Relaxed surfaces of TiAl3 (Pm-3m)

Miller indices refer to the conventional cell with roughly a = 4.0 Å. A slab's termination, or an adsorbate's site, needn't be the most stable one. Unless it was free, the lattice is the bulk crystal's, which may come from another functional.

A (111) slab (12 Al and 4 Ti atoms), relaxed in r2SCAN:
16
Lattice="5.5948 0 0 2.7974 4.8452 0 0 0 21.5522" pbc="T T F"
Al 1.405 0.811 7.177
Al 4.19 0.811 7.177
Al 2.797 3.223 7.177
Ti 5.595 3.23 7.49
Al 5.595 1.592 9.602
Al 4.176 4.049 9.602
Al 7.014 4.049 9.602
Ti 2.797 1.615 9.709
Ti 0 0 11.843
Al 2.797 0.023 11.951
Al 1.419 2.411 11.951
Al 4.176 2.411 11.951
Ti 5.595 3.23 14.062
Al 1.392 0.804 14.375
Al 4.203 0.804 14.375
Al 2.797 3.238 14.375

A (111) slab with H added as an adsorbate (12 Al, 1 H and 4 Ti atoms), relaxed in r2SCAN with the first 8 atoms held:
17
Lattice="5.5948 0 0 2.7974 4.8452 0 0 0 21.5522" pbc="T T F"
Al 1.405 0.811 5.927
Al 4.19 0.811 5.927
Al 2.797 3.223 5.927
Ti 5.595 3.23 6.24
Al 5.595 1.592 8.352
Al 4.176 4.049 8.352
Al 7.014 4.049 8.352
Ti 2.797 1.615 8.459
Ti 2.807 4.84 10.631
Al 2.802 0.02 10.702
Al 4.181 2.408 10.702
Al 6.993 2.423 10.66
Ti 5.577 3.24 12.836
Al 1.399 0.852 13.05
Al 2.759 3.208 13.05
Al 4.232 0.787 13.09
H 4.223 4.022 13.954

A (111) slab with N added as an adsorbate (12 Al, 1 N and 4 Ti atoms), relaxed in r2SCAN with the first 8 atoms held:
17
Lattice="5.5948 0 0 2.7974 4.8452 0 0 0 21.5522" pbc="T T F"
Al 1.405 0.811 5.927
Al 4.19 0.811 5.927
Al 2.797 3.223 5.927
Ti 5.595 3.23 6.24
Al 5.595 1.592 8.352
Al 4.176 4.049 8.352
Al 7.014 4.049 8.352
Ti 2.797 1.615 8.459
Ti 5.594 0.001 10.601
Al 2.792 0.018 10.711
Al 1.419 2.411 10.677
Al 4.178 2.418 10.711
Al 4.237 0.784 12.949
Ti 5.531 3.267 12.968
Al 1.406 0.876 13.269
Al 2.742 3.189 13.269
N 4.222 4.023 14.019

A (111) slab with N added as an adsorbate (12 Al, 1 N and 4 Ti atoms), relaxed in r2SCAN with the first 8 atoms held:
17
Lattice="5.5948 0 0 2.7974 4.8452 0 0 0 21.5522" pbc="T T F"
Al 1.405 0.811 5.927
Al 4.19 0.811 5.927
Al 2.797 3.223 5.927
Ti 5.595 3.23 6.24
Al 5.595 1.592 8.352
Al 4.176 4.049 8.352
Al 7.014 4.049 8.352
Ti 2.797 1.615 8.459
Ti 5.595 0.017 10.629
Al 2.797 0.029 10.661
Al 1.415 2.416 10.704
Al 4.18 2.416 10.704
Al 2.797 3.301 12.936
Ti 5.595 3.408 12.968
Al 1.312 0.988 13.282
Al 4.283 0.988 13.282
N 2.797 0.116 13.963
